Relaxed structures from a DFT study of gaseous Sc(NH2)3; name: triamidoscandium

They can include metastable forms and fragments. An ion may have rearranged or come apart. Learned potentials proposed many of the starting structures.

The neutral form of Sc(NH2)3 (6 H, 3 N and 1 Sc atoms, singlet), relaxed in ωB97X-D3(BJ):
10
pbc="F F F"
Sc 0.001 -0.001 0
N 1.463 0.565 -1.241
H 2.459 0.498 -1.071
H 1.347 0.973 -2.161
N 0.449 -0.786 1.783
H 1.377 -0.922 2.166
H -0.208 -1.122 2.476
N -1.912 0.22 -0.542
H -2.251 0.596 -1.419
H -2.726 -0.021 0.01

The cation of Sc(NH2)3 (6 H, 3 N and 1 Sc atoms, charge +1, doublet), relaxed in ωB97X-D3(BJ):
10
pbc="F F F"
Sc 0.104 1.035 0.03
N 1.469 0.678 -1.276
H 2.437 0.441 -1.079
H 1.337 0.607 -2.28
N 0.143 -0.282 1.59
H -0.43 -0.308 2.43
H 0.613 -1.182 1.514
N -1.601 -0.053 -0.288
H -1.592 -0.893 -0.863
H -2.48 -0.041 0.222

The anion of Sc(NH2)3 (6 H, 3 N and 1 Sc atoms, charge -1, doublet), relaxed in ωB97X-D3(BJ):
10
pbc="F F F"
Sc 0.002 -0.548 -0.195
N 1.403 0.449 -1.296
H 2.244 0.885 -0.939
H 1.442 0.49 -2.308
N 0.487 -0.644 1.787
H 1.306 -1.093 2.178
H -0.105 -0.358 2.557
N -1.889 0.16 -0.502
H -2.144 0.936 -1.1
H -2.746 -0.277 -0.183
